Relaxed surfaces of Cu3Mg2Ga (P4132)

Miller indices refer to the conventional cell with roughly a = 7.1 Å. A slab's termination, or an adsorbate's site, needn't be the most stable one. Unless it was free, the lattice is the bulk crystal's, which may come from another functional.

A (311) slab (60 Cu, 20 Ga and 40 Mg atoms), relaxed in r2SCAN with the first 66 atoms held:
120
Lattice="9.9491 0 0 4.9746 16.4987 0 0 0 24.9448" pbc="T T F"
Cu 9.947 5.995 6.203
Cu 7.411 14.252 6.235
Mg 4.996 1.52 6.701
Mg 9.823 1.58 6.743
Mg 12.442 9.848 6.714
Mg 7.562 9.735 6.773
Ga 6.211 4.087 6.927
Ga 4.967 8.231 6.913
Ga 6.186 12.29 6.858
Cu 8.692 4.115 7.031
Cu 9.957 8.205 7.017
Cu 7.497 16.464 6.998
Cu 3.84 4.096 7.119
Cu 11.132 4.101 7.07
Mg 2.493 6.668 7.133
Mg 7.464 6.714 7.099
Cu 8.638 12.332 7.086
Cu 11.261 12.374 7.13
Cu 13.641 12.379 7.091
Mg 9.941 14.948 7.09
Cu 12.433 16.406 7.067
Mg 4.977 15.029 7.217
Ga 2.474 2.231 7.914
Cu 7.434 2.223 8.024
Cu 5.007 10.484 7.984
Cu 9.957 10.475 8.008
Mg 9.947 5.985 8.818
Mg 12.505 14.236 8.821
Mg 4.914 5.997 8.853
Mg 7.458 14.333 8.857
Cu 1.244 0.403 9.097
Cu 3.721 0.419 9.121
Ga 6.196 0.359 9.099
Cu 8.717 0.365 9.103
Cu 2.498 4.495 9.098
Cu 7.414 4.51 9.095
Cu 3.742 8.62 9.098
Cu 6.213 8.592 9.085
Cu 8.711 8.621 9.118
Ga 11.219 8.626 9.093
Cu 5.039 12.761 9.091
Ga 9.932 12.763 9.113
Mg 9.891 3.017 9.329
Mg 12.495 11.267 9.329
Mg 4.975 3.035 9.428
Mg 7.462 11.179 9.379
Cu 2.476 6.749 10.162
Ga 7.462 6.749 10.162
Cu 4.98 15.001 10.171
Cu 9.955 14.997 10.152
Mg 7.462 2.32 10.945
Mg 4.975 10.464 10.895
Mg 2.545 2.232 10.994
Mg 9.891 10.482 10.994
Cu 4.986 0.75 11.222
Ga 9.949 0.75 11.222
Cu 3.725 4.876 11.232
Cu 6.218 4.885 11.227
Cu 8.711 4.883 11.218
Ga 11.193 4.875 11.222
Cu 7.456 8.991 11.227
Cu 12.431 9.008 11.218
Ga 6.218 13.124 11.222
Cu 8.7 13.122 11.213
Cu 11.193 13.114 11.218
Cu 13.686 13.116 11.227
Mg 4.918 7.517 11.442
Mg 12.439 15.666 11.482
Mg 7.518 15.774 11.494
Mg 9.955 7.548 11.575
Cu 9.969 2.995 12.247
Cu 4.975 2.992 12.265
Ga 12.431 11.241 12.296
Cu 7.446 11.252 12.271
Mg 2.483 6.828 13.041
Mg 9.96 14.955 12.984
Mg 7.532 6.735 13.116
Mg 4.908 14.984 13.102
Ga 6.22 1.145 13.342
Cu 8.694 1.141 13.33
Ga 4.984 5.232 13.337
Cu 9.988 5.248 13.343
Cu 3.744 9.363 13.326
Ga 6.244 9.374 13.347
Cu 8.713 9.399 13.345
Cu 7.469 13.501 13.348
Cu 12.396 13.496 13.334
Cu 1.219 1.114 13.371
Cu 3.748 1.103 13.357
Cu 11.195 9.392 13.368
Mg 7.542 3.766 13.499
Mg 2.483 3.693 13.634
Mg 4.975 12.014 13.626
Mg 9.885 11.997 13.594
Cu 5.015 7.514 14.433
Cu 9.952 7.514 14.444
Cu 12.41 15.776 14.417
Ga 7.441 15.783 14.562
Mg 9.952 2.972 15.192
Mg 4.94 3.037 15.301
Cu 3.63 5.653 15.31
Mg 7.466 11.324 15.318
Mg 12.444 11.27 15.338
Cu 8.815 13.909 15.317
Cu 2.505 1.59 15.384
Cu 7.46 1.587 15.443
Cu 6.267 5.605 15.374
Cu 8.727 5.594 15.43
Cu 4.987 9.785 15.427
Cu 6.157 13.9 15.374
Cu 13.669 13.877 15.4
Ga 11.207 5.664 15.514
Ga 9.945 9.755 15.526
Ga 11.188 13.901 15.491
Mg 7.471 8.127 15.741
Mg 2.593 8.236 15.658
Mg 14.781 16.415 15.693
Mg 9.989 16.467 15.717
Cu 4.973 11.998 16.239
Ga 7.478 3.763 16.374

A (311) slab with H added as an adsorbate (60 Cu, 20 Ga, 1 H and 40 Mg atoms), relaxed in r2SCAN with the first 66 atoms held:
121
Lattice="9.9491 0 0 4.9746 16.4987 0 0 0 24.9448" pbc="T T F"
Ga 7.475 3.767 6.066
Cu 4.973 11.998 6.203
Mg 7.472 8.128 6.704
Mg 14.781 16.416 6.746
Mg 9.984 16.471 6.717
Mg 2.591 8.242 6.78
Ga 11.203 5.665 6.924
Ga 9.947 9.754 6.922
Ga 11.187 13.9 6.946
Cu 7.459 1.589 6.995
Cu 8.724 5.596 7.015
Cu 4.988 9.786 7.016
Cu 13.669 13.877 7.04
Cu 2.506 1.587 7.059
Mg 4.939 3.04 7.139
Cu 6.264 5.608 7.063
Cu 3.627 5.653 7.124
Mg 7.467 11.323 7.124
Mg 12.444 11.272 7.11
Cu 6.158 13.899 7.066
Cu 8.812 13.907 7.12
Mg 9.95 2.972 7.246
Ga 7.44 15.782 7.885
Cu 5.012 7.516 8.006
Cu 9.952 7.513 8.006
Cu 12.407 15.778 8.017
Mg 2.48 3.692 8.807
Mg 4.976 12.013 8.818
Mg 7.539 3.767 8.941
Mg 9.887 11.998 8.852
Cu 1.219 1.113 9.074
Cu 3.745 1.101 9.09
Ga 6.218 1.146 9.095
Cu 8.693 1.135 9.109
Ga 4.981 5.238 9.102
Cu 9.988 5.25 9.1
Cu 3.742 9.367 9.118
Ga 6.243 9.373 9.096
Cu 8.715 9.394 9.102
Cu 11.195 9.394 9.083
Cu 7.468 13.501 9.095
Cu 12.393 13.5 9.108
Mg 7.52 6.732 9.329
Mg 4.916 14.981 9.329
Mg 2.487 6.82 9.379
Mg 9.949 14.964 9.428
Cu 4.98 3.001 10.152
Cu 9.955 2.998 10.171
Cu 7.451 11.249 10.162
Ga 12.436 11.249 10.162
Mg 9.949 7.534 10.895
Mg 12.436 15.679 10.945
Mg 4.916 7.517 10.994
Mg 7.52 15.766 10.994
Cu 4.986 0.75 11.222
Ga 9.949 0.75 11.222
Cu 3.725 4.876 11.213
Cu 6.218 4.885 11.218
Cu 8.711 4.883 11.227
Ga 11.193 4.875 11.222
Cu 7.456 8.991 11.218
Cu 12.431 9.008 11.227
Ga 6.218 13.124 11.222
Cu 8.7 13.122 11.232
Cu 11.193 13.114 11.227
Cu 13.686 13.116 11.218
Mg 9.887 10.48 11.446
Mg 2.545 2.241 11.453
Mg 7.464 2.318 11.526
Mg 4.986 10.447 11.575
Ga 7.456 6.747 12.297
Cu 2.473 6.756 12.288
Cu 4.989 15 12.267
Cu 9.946 15.002 12.281
Mg 4.976 3.047 12.997
Mg 9.891 3.019 13.11
Mg 7.448 11.178 13.067
Mg 12.502 11.255 13.07
Cu 3.722 0.418 13.327
Ga 6.197 0.353 13.349
Cu 8.718 0.36 13.342
Cu 2.496 4.497 13.344
Cu 7.419 4.509 13.349
Cu 8.706 8.612 13.331
Cu 1.243 0.403 13.35
Cu 3.738 8.622 13.358
Cu 6.214 8.59 13.365
Ga 11.215 8.633 13.354
Cu 4.992 12.761 13.378
Ga 9.962 12.761 13.358
Mg 4.908 6.004 13.608
Mg 9.945 5.984 13.636
Mg 12.509 14.233 13.622
Mg 7.457 14.324 13.589
Cu 7.44 2.225 14.418
Cu 5.004 10.481 14.443
Cu 9.941 10.47 14.407
Ga 2.473 2.233 14.532
Mg 4.976 15.031 15.222
Cu 3.842 4.093 15.324
Mg 2.49 6.67 15.335
Cu 8.694 4.117 15.413
Cu 11.135 4.105 15.375
Mg 7.465 6.715 15.354
Cu 9.962 8.209 15.435
Cu 8.624 12.32 15.358
Cu 11.243 12.359 15.361
Cu 13.641 12.36 15.41
Mg 9.928 14.956 15.354
Cu 12.437 16.413 15.381
Cu 7.494 16.459 15.445
Ga 6.213 4.083 15.517
Ga 4.964 8.24 15.544
Ga 6.183 12.282 15.585
Mg 4.998 1.527 15.738
Mg 9.821 1.58 15.703
Mg 7.563 9.735 15.668
Mg 12.437 9.838 15.735
Cu 7.409 14.247 16.208
Cu 9.947 5.998 16.251
H 12.413 11.905 16.446

A (311) slab with H added as an adsorbate (60 Cu, 20 Ga, 1 H and 40 Mg atoms), relaxed in r2SCAN with the first 66 atoms held:
121
Lattice="9.9491 0 0 4.9746 16.4987 0 0 0 24.9448" pbc="T T F"
Cu 9.947 5.995 6.203
Cu 7.411 14.252 6.235
Mg 4.996 1.52 6.701
Mg 9.823 1.58 6.743
Mg 12.442 9.848 6.714
Mg 7.562 9.735 6.773
Ga 6.211 4.087 6.927
Ga 4.967 8.231 6.913
Ga 6.186 12.29 6.858
Cu 8.692 4.115 7.031
Cu 9.957 8.205 7.017
Cu 7.497 16.464 6.998
Cu 3.84 4.096 7.119
Cu 11.132 4.101 7.07
Mg 2.493 6.668 7.133
Mg 7.464 6.714 7.099
Cu 8.638 12.332 7.086
Cu 11.261 12.374 7.13
Cu 13.641 12.379 7.091
Mg 9.941 14.948 7.09
Cu 12.433 16.406 7.067
Mg 4.977 15.029 7.217
Ga 2.474 2.231 7.914
Cu 7.434 2.223 8.024
Cu 5.007 10.484 7.984
Cu 9.957 10.475 8.008
Mg 9.947 5.985 8.818
Mg 12.505 14.236 8.821
Mg 4.914 5.997 8.853
Mg 7.458 14.333 8.857
Cu 1.244 0.403 9.097
Cu 3.721 0.419 9.121
Ga 6.196 0.359 9.099
Cu 8.717 0.365 9.103
Cu 2.498 4.495 9.098
Cu 7.414 4.51 9.095
Cu 3.742 8.62 9.098
Cu 6.213 8.592 9.085
Cu 8.711 8.621 9.118
Ga 11.219 8.626 9.093
Cu 5.039 12.761 9.091
Ga 9.932 12.763 9.113
Mg 9.891 3.017 9.329
Mg 12.495 11.267 9.329
Mg 4.975 3.035 9.428
Mg 7.462 11.179 9.379
Cu 2.476 6.749 10.162
Ga 7.462 6.749 10.162
Cu 4.98 15.001 10.171
Cu 9.955 14.997 10.152
Mg 7.462 2.32 10.945
Mg 4.975 10.464 10.895
Mg 2.545 2.232 10.994
Mg 9.891 10.482 10.994
Cu 4.986 0.75 11.222
Ga 9.949 0.75 11.222
Cu 3.725 4.876 11.232
Cu 6.218 4.885 11.227
Cu 8.711 4.883 11.218
Ga 11.193 4.875 11.222
Cu 7.456 8.991 11.227
Cu 12.431 9.008 11.218
Ga 6.218 13.124 11.222
Cu 8.7 13.122 11.213
Cu 11.193 13.114 11.218
Cu 13.686 13.116 11.227
Mg 4.917 7.525 11.451
Mg 12.437 15.67 11.476
Mg 7.52 15.776 11.494
Mg 9.955 7.55 11.583
Cu 4.975 2.988 12.271
Cu 9.969 2.996 12.253
Cu 7.447 11.249 12.277
Ga 12.428 11.239 12.297
Mg 2.487 6.829 13.047
Mg 9.959 14.96 12.991
Mg 7.529 6.728 13.112
Mg 4.906 14.992 13.102
Cu 8.696 1.147 13.336
Ga 4.983 5.241 13.335
Cu 9.987 5.249 13.341
Cu 7.464 13.495 13.349
Cu 12.393 13.51 13.321
Cu 1.221 1.119 13.376
Cu 3.748 1.099 13.361
Ga 6.225 1.134 13.357
Cu 3.746 9.392 13.385
Ga 6.236 9.369 13.352
Cu 8.703 9.395 13.366
Cu 11.188 9.396 13.373
Mg 7.545 3.765 13.507
Mg 2.485 3.69 13.64
Mg 4.963 12.023 13.619
Mg 9.889 11.996 13.604
Cu 5.014 7.503 14.428
Cu 9.959 7.507 14.449
Cu 12.432 15.764 14.43
Ga 7.438 15.785 14.563
Mg 9.959 2.97 15.205
Mg 4.944 3.034 15.314
Cu 3.634 5.641 15.32
Mg 7.481 11.331 15.318
Mg 12.441 11.269 15.337
Cu 8.817 13.906 15.313
Cu 2.514 1.595 15.392
Cu 6.27 5.594 15.376
Cu 8.733 5.579 15.429
Cu 13.675 13.825 15.407
Cu 6.15 13.902 15.357
Cu 7.463 1.583 15.455
Ga 11.21 5.648 15.517
Cu 5.006 9.733 15.495
Ga 9.942 9.753 15.542
Ga 11.196 13.902 15.496
Mg 7.506 8.086 15.725
Mg 2.58 8.225 15.666
Mg 14.773 16.407 15.698
Mg 9.994 16.461 15.724
Cu 5.005 11.977 16.252
Ga 7.49 3.759 16.389
H 5.807 10.569 16.677

A (311) slab with H added as an adsorbate (60 Cu, 20 Ga, 1 H and 40 Mg atoms), relaxed in r2SCAN with the first 66 atoms held:
121
Lattice="9.9491 0 0 4.9746 16.4987 0 0 0 24.9448" pbc="T T F"
Ga 7.475 3.767 6.066
Cu 4.973 11.998 6.203
Mg 7.472 8.128 6.704
Mg 14.781 16.416 6.746
Mg 9.984 16.471 6.717
Mg 2.591 8.242 6.78
Ga 11.203 5.665 6.924
Ga 9.947 9.754 6.922
Ga 11.187 13.9 6.946
Cu 7.459 1.589 6.995
Cu 8.724 5.596 7.015
Cu 4.988 9.786 7.016
Cu 13.669 13.877 7.04
Cu 2.506 1.587 7.059
Mg 4.939 3.04 7.139
Cu 6.264 5.608 7.063
Cu 3.627 5.653 7.124
Mg 7.467 11.323 7.124
Mg 12.444 11.272 7.11
Cu 6.158 13.899 7.066
Cu 8.812 13.907 7.12
Mg 9.95 2.972 7.246
Ga 7.44 15.782 7.885
Cu 5.012 7.516 8.006
Cu 9.952 7.513 8.006
Cu 12.407 15.778 8.017
Mg 2.48 3.692 8.807
Mg 4.976 12.013 8.818
Mg 7.539 3.767 8.941
Mg 9.887 11.998 8.852
Cu 1.219 1.113 9.074
Cu 3.745 1.101 9.09
Ga 6.218 1.146 9.095
Cu 8.693 1.135 9.109
Ga 4.981 5.238 9.102
Cu 9.988 5.25 9.1
Cu 3.742 9.367 9.118
Ga 6.243 9.373 9.096
Cu 8.715 9.394 9.102
Cu 11.195 9.394 9.083
Cu 7.468 13.501 9.095
Cu 12.393 13.5 9.108
Mg 7.52 6.732 9.329
Mg 4.916 14.981 9.329
Mg 2.487 6.82 9.379
Mg 9.949 14.964 9.428
Cu 4.98 3.001 10.152
Cu 9.955 2.998 10.171
Cu 7.451 11.249 10.162
Ga 12.436 11.249 10.162
Mg 9.949 7.534 10.895
Mg 12.436 15.679 10.945
Mg 4.916 7.517 10.994
Mg 7.52 15.766 10.994
Cu 4.986 0.75 11.222
Ga 9.949 0.75 11.222
Cu 3.725 4.876 11.213
Cu 6.218 4.885 11.218
Cu 8.711 4.883 11.227
Ga 11.193 4.875 11.222
Cu 7.456 8.991 11.218
Cu 12.431 9.008 11.227
Ga 6.218 13.124 11.222
Cu 8.7 13.122 11.232
Cu 11.193 13.114 11.227
Cu 13.686 13.116 11.218
Mg 2.547 2.243 11.457
Mg 7.46 2.321 11.526
Mg 9.893 10.478 11.452
Mg 4.979 10.438 11.586
Ga 7.462 6.747 12.299
Cu 2.477 6.751 12.276
Cu 4.988 14.996 12.27
Cu 9.95 15.003 12.288
Mg 4.97 3.049 13.001
Mg 9.893 3.027 13.103
Mg 7.449 11.167 13.077
Mg 12.496 11.25 13.107
Cu 8.713 0.35 13.335
Cu 1.247 0.389 13.341
Cu 3.72 0.42 13.328
Cu 8.71 8.628 13.322
Ga 11.215 8.627 13.349
Ga 9.93 12.749 13.332
Ga 6.194 0.365 13.354
Cu 2.464 4.506 13.374
Cu 7.456 4.509 13.379
Cu 3.738 8.609 13.361
Cu 6.216 8.585 13.379
Cu 5.037 12.751 13.353
Mg 4.906 5.993 13.611
Mg 9.948 6.001 13.628
Mg 12.504 14.226 13.631
Mg 7.463 14.329 13.598
Cu 7.454 2.215 14.428
Cu 9.954 10.465 14.448
Ga 2.472 2.229 14.525
Cu 5.003 10.478 14.476
Mg 4.969 14.988 15.231
Cu 3.838 4.095 15.338
Mg 2.479 6.688 15.328
Cu 11.257 12.364 15.314
Cu 11.155 4.085 15.431
Mg 7.474 6.714 15.352
Cu 9.956 8.183 15.428
Cu 8.639 12.322 15.368
Cu 13.637 12.371 15.353
Mg 9.934 14.942 15.357
Cu 12.438 16.389 15.381
Cu 7.486 16.455 15.448
Ga 6.208 4.076 15.525
Cu 8.681 4.088 15.475
Ga 4.954 8.231 15.552
Ga 6.186 12.284 15.596
Mg 4.996 1.524 15.737
Mg 9.83 1.492 15.66
Mg 7.572 9.737 15.68
Mg 12.43 9.853 15.737
Cu 7.415 14.245 16.219
Cu 9.949 6.003 16.275
H 9.932 4.274 16.62

A (311) slab (60 Cu, 20 Ga and 40 Mg atoms), relaxed in r2SCAN with the first 66 atoms held:
120
Lattice="9.9491 0 0 4.9746 16.4987 0 0 0 24.9448" pbc="T T F"
Ga 7.475 3.767 6.066
Cu 4.973 11.998 6.203
Mg 7.472 8.128 6.704
Mg 14.781 16.416 6.746
Mg 9.984 16.471 6.717
Mg 2.591 8.242 6.78
Ga 11.203 5.665 6.924
Ga 9.947 9.754 6.922
Ga 11.187 13.9 6.946
Cu 7.459 1.589 6.995
Cu 8.724 5.596 7.015
Cu 4.988 9.786 7.016
Cu 13.669 13.877 7.04
Cu 2.506 1.587 7.059
Mg 4.939 3.04 7.139
Cu 6.264 5.608 7.063
Cu 3.627 5.653 7.124
Mg 7.467 11.323 7.124
Mg 12.444 11.272 7.11
Cu 6.158 13.899 7.066
Cu 8.812 13.907 7.12
Mg 9.95 2.972 7.246
Ga 7.44 15.782 7.885
Cu 5.012 7.516 8.006
Cu 9.952 7.513 8.006
Cu 12.407 15.778 8.017
Mg 2.48 3.692 8.807
Mg 4.976 12.013 8.818
Mg 7.539 3.767 8.941
Mg 9.887 11.998 8.852
Cu 1.219 1.113 9.074
Cu 3.745 1.101 9.09
Ga 6.218 1.146 9.095
Cu 8.693 1.135 9.109
Ga 4.981 5.238 9.102
Cu 9.988 5.25 9.1
Cu 3.742 9.367 9.118
Ga 6.243 9.373 9.096
Cu 8.715 9.394 9.102
Cu 11.195 9.394 9.083
Cu 7.468 13.501 9.095
Cu 12.393 13.5 9.108
Mg 7.52 6.732 9.329
Mg 4.916 14.981 9.329
Mg 2.487 6.82 9.379
Mg 9.949 14.964 9.428
Cu 4.98 3.001 10.152
Cu 9.955 2.998 10.171
Cu 7.451 11.249 10.162
Ga 12.436 11.249 10.162
Mg 9.949 7.534 10.895
Mg 12.436 15.679 10.945
Mg 4.916 7.517 10.994
Mg 7.52 15.766 10.994
Cu 4.986 0.75 11.222
Ga 9.949 0.75 11.222
Cu 3.725 4.876 11.213
Cu 6.218 4.885 11.218
Cu 8.711 4.883 11.227
Ga 11.193 4.875 11.222
Cu 7.456 8.991 11.218
Cu 12.431 9.008 11.227
Ga 6.218 13.124 11.222
Cu 8.7 13.122 11.232
Cu 11.193 13.114 11.227
Cu 13.686 13.116 11.218
Mg 2.545 2.241 11.454
Mg 7.465 2.318 11.527
Mg 9.89 10.477 11.451
Mg 4.98 10.442 11.584
Ga 7.457 6.748 12.3
Cu 2.474 6.752 12.281
Cu 4.989 15.002 12.269
Cu 9.949 15.004 12.283
Mg 4.976 3.049 12.997
Mg 9.892 3.022 13.111
Mg 7.448 11.168 13.073
Mg 12.502 11.251 13.108
Cu 3.723 0.421 13.326
Cu 8.72 0.365 13.344
Cu 2.497 4.501 13.346
Cu 7.42 4.51 13.35
Cu 8.708 8.615 13.336
Ga 9.938 12.764 13.333
Cu 1.245 0.406 13.35
Ga 6.197 0.359 13.35
Cu 3.739 8.614 13.355
Cu 6.212 8.589 13.371
Ga 11.219 8.623 13.358
Cu 5.025 12.764 13.356
Mg 4.908 6.002 13.604
Mg 9.947 5.986 13.636
Mg 12.511 14.236 13.636
Mg 7.461 14.337 13.592
Cu 7.442 2.227 14.421
Cu 9.947 10.476 14.425
Ga 2.475 2.236 14.531
Cu 5.003 10.485 14.461
Mg 4.978 15.034 15.227
Cu 3.843 4.097 15.324
Mg 2.49 6.679 15.326
Cu 11.255 12.366 15.318
Cu 8.695 4.12 15.415
Cu 11.137 4.107 15.377
Mg 7.466 6.716 15.355
Cu 9.961 8.21 15.437
Cu 8.631 12.329 15.356
Cu 13.637 12.372 15.363
Mg 9.939 14.949 15.352
Cu 12.439 16.413 15.383
Cu 7.499 16.465 15.445
Ga 6.213 4.086 15.516
Ga 4.955 8.234 15.546
Ga 6.183 12.295 15.584
Mg 4.999 1.53 15.739
Mg 9.822 1.582 15.703
Mg 7.562 9.735 15.677
Mg 12.435 9.859 15.736
Cu 7.415 14.254 16.212
Cu 9.95 5.999 16.252

A (111) slab (36 Cu, 12 Ga and 24 Mg atoms), relaxed in r2SCAN with the first 36 atoms held:
72
Lattice="9.9491 0 0 4.9746 8.6162 0 0 0 25.0148" pbc="T T F"
Mg 9.946 2.855 5.983
Mg 7.449 7.192 5.983
Mg 12.453 7.186 5.983
Mg 4.975 2.872 6.093
Ga 9.949 5.744 6.334
Cu 2.483 1.442 6.47
Cu 7.459 1.429 6.47
Cu 4.982 5.745 6.47
Mg 0 0 6.883
Mg 4.928 0.018 6.948
Mg 2.526 4.339 6.948
Mg 7.469 4.259 6.948
Ga 7.456 0 8.489
Ga 1.247 2.159 8.489
Cu 3.725 2.151 8.498
Cu 6.224 2.151 8.498
Cu 8.713 2.154 8.485
Cu 4.974 4.315 8.498
Cu 9.958 4.322 8.477
Cu 8.713 6.448 8.477
Ga 6.221 6.457 8.489
Cu 11.176 6.463 8.477
Cu 13.676 6.468 8.485
Cu 7.459 8.61 8.485
Mg 7.52 4.275 9.972
Mg 12.436 4.375 9.972
Mg 9.891 8.583 9.972
Mg 0 0 10.067
Ga 4.975 2.872 10.503
Cu 9.96 2.872 10.503
Cu 7.456 7.17 10.503
Cu 12.431 7.19 10.503
Mg 9.949 5.744 10.94
Mg 2.487 1.369 11.035
Mg 7.52 1.47 11.035
Mg 4.916 5.778 11.035
Cu 4.989 1.434 12.51
Cu 9.942 1.442 12.532
Cu 3.722 3.579 12.51
Cu 6.213 3.604 12.51
Cu 8.71 3.605 12.549
Ga 11.18 3.587 12.532
Cu 12.421 5.741 12.549
Ga 7.466 5.757 12.532
Cu 6.227 7.901 12.532
Cu 8.716 7.887 12.549
Ga 11.202 7.889 12.532
Cu 13.678 7.889 12.532
Mg 2.564 1.409 14.006
Mg 7.447 1.516 14.006
Mg 4.913 5.691 14.006
Mg 9.949 5.744 14.1
Ga 0 0 14.527
Cu 5.033 0.042 14.559
Cu 2.495 4.237 14.559
Cu 7.396 4.337 14.559
Mg 4.975 2.872 15.073
Mg 9.877 2.907 15.238
Mg 12.442 7.101 15.238
Mg 7.528 7.225 15.238
Cu 8.636 0.719 16.427
Cu 1.279 0.778 16.427
Cu 5.009 7.119 16.427
Cu 3.751 0.803 16.48
Cu 7.379 2.847 16.48
Cu 3.794 4.966 16.48
Cu 11.149 4.997 16.475
Cu 8.702 5.078 16.475
Cu 9.996 7.157 16.475
Ga 6.228 0.715 16.729
Ga 2.48 2.865 16.729
Ga 6.216 5.036 16.729

A (111) slab (36 Cu, 12 Ga and 24 Mg atoms), relaxed in r2SCAN with the first 36 atoms held:
72
Lattice="9.9491 0 0 4.9746 8.6162 0 0 0 25.0148" pbc="T T F"
Ga 6.226 0.714 5.781
Ga 2.48 2.868 5.781
Ga 6.218 5.035 5.781
Cu 3.75 0.802 6.028
Cu 7.379 2.847 6.028
Cu 3.794 4.967 6.028
Cu 11.149 4.999 6.037
Cu 8.703 5.077 6.037
Cu 9.994 7.156 6.037
Cu 8.634 0.718 6.083
Cu 1.28 0.78 6.083
Cu 5.01 7.118 6.083
Mg 9.878 2.907 7.277
Mg 12.441 7.101 7.277
Mg 7.528 7.224 7.277
Mg 4.975 2.872 7.436
Ga 0 0 7.977
Cu 5.024 0.037 7.952
Cu 2.495 4.247 7.952
Cu 7.405 4.332 7.952
Mg 9.949 5.744 8.417
Mg 2.563 1.408 8.505
Mg 7.448 1.515 8.505
Mg 4.913 5.693 8.505
Cu 4.98 1.433 9.99
Cu 9.955 1.439 9.972
Cu 3.725 3.587 9.99
Cu 6.218 3.597 9.99
Cu 8.711 3.6 9.981
Ga 11.193 3.59 9.981
Ga 7.462 5.744 9.981
Cu 12.425 5.744 9.981
Cu 6.218 7.892 9.972
Cu 8.711 7.888 9.981
Ga 11.193 7.898 9.981
Cu 13.674 7.901 9.972
Mg 2.491 1.366 11.481
Mg 7.521 1.474 11.481
Mg 4.913 5.776 11.481
Mg 9.949 5.744 11.575
Ga 4.975 2.872 12.005
Cu 9.961 2.877 12.005
Cu 7.461 7.168 12.005
Cu 12.426 7.187 12.005
Mg 0 0 12.443
Mg 7.523 4.271 12.543
Mg 12.438 4.379 12.543
Mg 9.887 8.582 12.543
Ga 7.456 0 14.021
Ga 1.247 2.159 14.021
Cu 3.725 2.151 14.013
Cu 6.224 2.151 14.013
Cu 8.714 2.155 14.026
Cu 4.975 4.314 14.013
Cu 9.959 4.322 14.036
Cu 8.713 6.447 14.036
Ga 6.221 6.457 14.021
Cu 11.176 6.463 14.036
Cu 13.675 6.469 14.026
Cu 7.458 8.609 14.026
Mg 0 0 15.626
Mg 4.928 0.018 15.564
Mg 2.527 4.339 15.564
Mg 7.469 4.258 15.564
Cu 2.482 1.442 16.041
Cu 7.459 1.429 16.041
Cu 4.982 5.745 16.041
Ga 9.949 5.744 16.178
Mg 4.975 2.872 16.418
Mg 9.946 2.854 16.528
Mg 7.448 7.192 16.528
Mg 12.454 7.186 16.528

A (111) slab with H added as an adsorbate (36 Cu, 12 Ga, 1 H and 24 Mg atoms), relaxed in r2SCAN with the first 36 atoms held:
73
Lattice="9.9491 0 0 4.9746 8.6162 0 0 0 25.0148" pbc="T T F"
Ga 6.226 0.714 5.781
Ga 2.48 2.868 5.781
Ga 6.218 5.035 5.781
Cu 3.75 0.802 6.028
Cu 7.379 2.847 6.028
Cu 3.794 4.967 6.028
Cu 11.149 4.999 6.037
Cu 8.703 5.077 6.037
Cu 9.994 7.156 6.037
Cu 8.634 0.718 6.083
Cu 1.28 0.78 6.083
Cu 5.01 7.118 6.083
Mg 9.878 2.907 7.277
Mg 12.441 7.101 7.277
Mg 7.528 7.224 7.277
Mg 4.975 2.872 7.436
Ga 0 0 7.977
Cu 5.024 0.037 7.952
Cu 2.495 4.247 7.952
Cu 7.405 4.332 7.952
Mg 9.949 5.744 8.417
Mg 2.563 1.408 8.505
Mg 7.448 1.515 8.505
Mg 4.913 5.693 8.505
Cu 4.98 1.433 9.99
Cu 9.955 1.439 9.972
Cu 3.725 3.587 9.99
Cu 6.218 3.597 9.99
Cu 8.711 3.6 9.981
Ga 11.193 3.59 9.981
Ga 7.462 5.744 9.981
Cu 12.425 5.744 9.981
Cu 6.218 7.892 9.972
Cu 8.711 7.888 9.981
Ga 11.193 7.898 9.981
Cu 13.674 7.901 9.972
Mg 2.493 1.373 11.506
Mg 7.519 1.476 11.501
Mg 4.916 5.774 11.505
Mg 9.952 5.747 11.614
Ga 4.981 2.878 12.028
Cu 9.942 2.878 12.048
Cu 7.468 7.171 12.021
Cu 12.424 7.179 12.019
Mg 0.003 0.006 12.449
Mg 7.523 4.276 12.572
Mg 12.44 4.388 12.579
Mg 9.892 8.589 12.569
Ga 7.468 0.018 13.999
Cu 4.971 4.328 14.048
Ga 1.254 2.168 14.059
Cu 3.738 2.155 14.062
Cu 6.225 2.16 14.067
Cu 8.707 2.155 14.149
Cu 9.964 4.331 14.085
Ga 6.231 6.462 14.061
Cu 8.715 6.452 14.079
Cu 11.179 6.495 14.123
Cu 13.675 6.49 14.089
Cu 7.462 8.614 14.062
Mg 4.942 0.035 15.641
Mg 7.47 4.257 15.639
Mg 12.465 4.361 15.637
Mg 0.034 0.007 15.66
Cu 7.422 1.374 16.125
Cu 2.504 1.454 16.091
Cu 4.989 5.76 16.096
Ga 9.935 5.741 16.242
Mg 4.941 2.928 16.479
Mg 9.966 2.85 16.599
Mg 7.442 7.205 16.62
Mg 12.479 7.21 16.602
H 6.685 0.391 17.15
